Relaxed structures: CaNi4Sb2

Films of CaNi4Sb2 were cut with (100) or (101) faces. Each has the bulk's composition, and bare surfaces. Indices refer to the conventional cell of the ordered crystal (I4/mcm). The in-plane lattice was held at the bulk's, and all atoms relaxed.

CaNi4Sb2 (I4/mcm), relaxed in PBEsol:
{"group": "I4/mcm", "cell": {"a": 7.648, "c": 7.624}, "sites": [["Ca", "4a", 0, 0, 0.25], ["Ni", "16l", 0.1416, 0.3584, 0.3353], ["Sb", "8h", 0.1568, 0.3432, 0]]}

CaNi4Sb2 (I4/mcm), relaxed in r2SCAN+rVV10:
{"group": "I4/mcm", "cell": {"a": 7.665, "c": 7.623}, "sites": [["Ca", "4a", 0, 0, 0.25], ["Ni", "16l", 0.1409, 0.3591, 0.3358], ["Sb", "8h", 0.1575, 0.3425, 0]]}

The (100) surface of CaNi4Sb2 (I4/mcm), 7.6 Å film, relaxed in r2SCAN:
28
Lattice="7.7011 0 0 0 7.6391 0 0 0 19.2199" pbc="T T F"
Sb 1.239 0 6.437
Sb 6.462 3.82 6.437
Ni 6.694 1.234 6.729
Ni 1.007 2.585 6.729
Ni 1.007 5.054 6.729
Ni 6.694 6.405 6.729
Ca 3.851 1.91 7.571
Ca 3.851 5.729 7.571
Ni 1.09 1.255 8.804
Ni 6.611 2.565 8.804
Ni 6.611 5.075 8.804
Ni 1.09 6.384 8.804
Sb 6.489 0 8.895
Sb 1.212 3.82 8.895
Sb 2.639 0 10.325
Sb 5.062 3.82 10.325
Ni 4.94 1.255 10.416
Ni 2.761 2.565 10.416
Ni 2.761 5.075 10.416
Ni 4.94 6.384 10.416
Ca 0 1.91 11.649
Ca 0 5.729 11.649
Ni 2.844 1.234 12.491
Ni 4.857 2.585 12.491
Ni 4.857 5.054 12.491
Ni 2.844 6.405 12.491
Sb 5.09 0 12.782
Sb 2.611 3.82 12.782

The (100) surface of CaNi4Sb2 (I4/mcm), 7.6 Å film, relaxed in PBEsol:
28
Lattice="7.6478 0 0 0 7.624 0 0 0 19.2199" pbc="T T F"
Sb 1.211 0 6.462
Sb 6.436 3.812 6.462
Ni 6.63 1.238 6.735
Ni 1.018 2.574 6.735
Ni 1.018 5.05 6.735
Ni 6.63 6.386 6.735
Ca 3.824 1.906 7.599
Ca 3.824 5.718 7.599
Ni 1.087 1.255 8.812
Ni 6.561 2.557 8.812
Ni 6.561 5.067 8.812
Ni 1.087 6.369 8.812
Sb 6.453 0 8.898
Sb 1.195 3.812 8.898
Sb 2.629 0 10.322
Sb 5.019 3.812 10.322
Ni 4.91 1.255 10.408
Ni 2.737 2.557 10.408
Ni 2.737 5.067 10.408
Ni 4.91 6.369 10.408
Ca 0 1.906 11.621
Ca 0 5.718 11.621
Ni 2.806 1.238 12.485
Ni 4.842 2.574 12.485
Ni 4.842 5.05 12.485
Ni 2.806 6.386 12.485
Sb 5.035 0 12.758
Sb 2.613 3.812 12.758

The (100) surface of CaNi4Sb2 (I4/mcm), 7.6 Å film, relaxed in r2SCAN+rVV10:
28
Lattice="7.6653 0 0 0 7.6227 0 0 0 19.2199" pbc="T T F"
Sb 1.24 0 6.447
Sb 6.426 3.811 6.447
Ni 6.662 1.23 6.735
Ni 1.004 2.581 6.735
Ni 1.004 5.042 6.735
Ni 6.662 6.392 6.735
Ca 3.833 1.906 7.573
Ca 3.833 5.717 7.573
Ni 1.085 1.253 8.806
Ni 6.581 2.558 8.806
Ni 6.581 5.065 8.806
Ni 1.085 6.369 8.806
Sb 6.46 0 8.899
Sb 1.206 3.811 8.899
Sb 2.627 0 10.321
Sb 5.038 3.811 10.321
Ni 4.917 1.253 10.414
Ni 2.748 2.558 10.414
Ni 2.748 5.065 10.414
Ni 4.917 6.369 10.414
Ca 0 1.906 11.647
Ca 0 5.717 11.647
Ni 2.829 1.23 12.485
Ni 4.836 2.581 12.485
Ni 4.836 5.042 12.485
Ni 2.829 6.392 12.485
Sb 5.072 0 12.773
Sb 2.593 3.811 12.773

The (101) surface of CaNi4Sb2 (I4/mcm), 13.5 Å film, relaxed in r2SCAN:
35
Lattice="6.6514 0.0091 0 -2.2018 6.2764 0 0 0 26.2514" pbc="T T F"
Ni 3.866 2.708 6.886
Sb 2.181 4.52 7.142
Ca -1.226 5.475 7.472
Ni 3.555 0.514 7.614
Ni 1.738 2.177 8.037
Sb 5.918 2.044 8.091
Ni 3.639 3.558 9.059
Ni 3.063 6.044 9.184
Sb 3.104 1.158 9.965
Ni 0.594 0.979 10.084
Ca 1.089 4.041 10.327
Ni 5.248 2.415 10.596
Sb 4.514 4.857 10.96
Ni 4.723 0.145 11.657
Ni 2.032 0.018 11.913
Sb 0.039 1.556 12.601
Ni -0.67 3.958 12.814
Ca 3.379 2.454 13.126
Ni 3.942 5.411 13.437
Sb 1.441 5.282 13.651
Ni 1.53 0.374 14.338
Ni 0.756 2.954 14.594
Sb -1.383 4.314 15.291
Ni 2.722 4.203 15.655
Ca 5.638 0.821 15.925
Ni 0.712 5.613 16.168
Sb 2.248 1.764 16.286
Ni 0.219 3.34 17.067
Ni 4.335 3.065 17.192
Ni 3.664 0.814 18.214
Sb 2.149 4.712 18.161
Ni 1.491 1.975 18.637
Ca -1.094 5.382 18.779
Sb 5.727 2.01 19.109
Ni 3.457 2.998 19.366

The (101) surface of CaNi4Sb2 (I4/mcm), 13.5 Å film, relaxed in PBEsol:
35
Lattice="6.6163 0.0013 0 -2.1975 6.2407 0 0 0 26.2514" pbc="T T F"
Ni 3.815 2.731 6.869
Sb 2.129 4.513 7.179
Ca -1.245 5.472 7.53
Ni 3.52 0.545 7.615
Sb 5.841 2.052 8.116
Ni 1.704 2.176 8.057
Ni 3.615 3.544 9.063
Ni 3.008 6.01 9.204
Sb 3.074 1.156 9.975
Ni 0.574 0.983 10.082
Ca 1.069 4.015 10.348
Ni 5.204 2.404 10.625
Sb 4.469 4.834 10.969
Ni 4.678 0.138 11.669
Ni 2.016 0.015 11.916
Sb 0.032 1.537 12.599
Ni -0.679 3.928 12.806
Ca 3.355 2.429 13.126
Ni 3.911 5.363 13.445
Sb 1.419 5.24 13.652
Ni 1.522 0.364 14.336
Ni 0.754 2.916 14.582
Sb -1.364 4.278 15.282
Ni 2.716 4.165 15.627
Ca 5.609 0.801 15.903
Ni 0.717 5.567 16.169
Sb 2.247 1.742 16.276
Ni 0.231 3.291 17.047
Ni 4.32 3.046 17.189
Sb 2.172 4.649 18.135
Ni 3.664 0.788 18.195
Ni 1.522 1.959 18.637
Ca -1.061 5.342 18.722
Sb 5.728 1.965 19.073
Ni 3.486 2.964 19.383

The (101) surface of CaNi4Sb2 (I4/mcm), 13.5 Å film, relaxed in r2SCAN+rVV10:
35
Lattice="6.6261 0.0051 0 -2.1971 6.2512 0 0 0 26.2514" pbc="T T F"
Ni 3.837 2.714 6.88
Sb 2.153 4.513 7.16
Ca -1.232 5.464 7.483
Ni 3.536 0.531 7.626
Sb 5.876 2.044 8.105
Ni 1.719 2.176 8.053
Ni 3.623 3.542 9.061
Ni 3.035 6.021 9.199
Sb 3.083 1.154 9.977
Ni 0.582 0.978 10.089
Ca 1.079 4.024 10.341
Ni 5.219 2.404 10.61
Sb 4.487 4.834 10.964
Ni 4.7 0.141 11.662
Ni 2.018 0.016 11.917
Sb 0.036 1.549 12.603
Ni -0.672 3.942 12.814
Ca 3.363 2.439 13.126
Ni 3.925 5.384 13.437
Sb 1.433 5.256 13.649
Ni 1.525 0.365 14.334
Ni 0.752 2.936 14.589
Sb -1.377 4.29 15.287
Ni 2.714 4.178 15.642
Ca 5.617 0.811 15.91
Ni 0.713 5.582 16.162
Sb 2.245 1.747 16.274
Ni 0.224 3.315 17.052
Ni 4.317 3.05 17.19
Sb 2.156 4.678 18.147
Ni 3.661 0.8 18.199
Ni 1.506 1.968 18.626
Ca -1.08 5.356 18.769
Sb 5.722 1.987 19.091
Ni 3.465 2.978 19.372
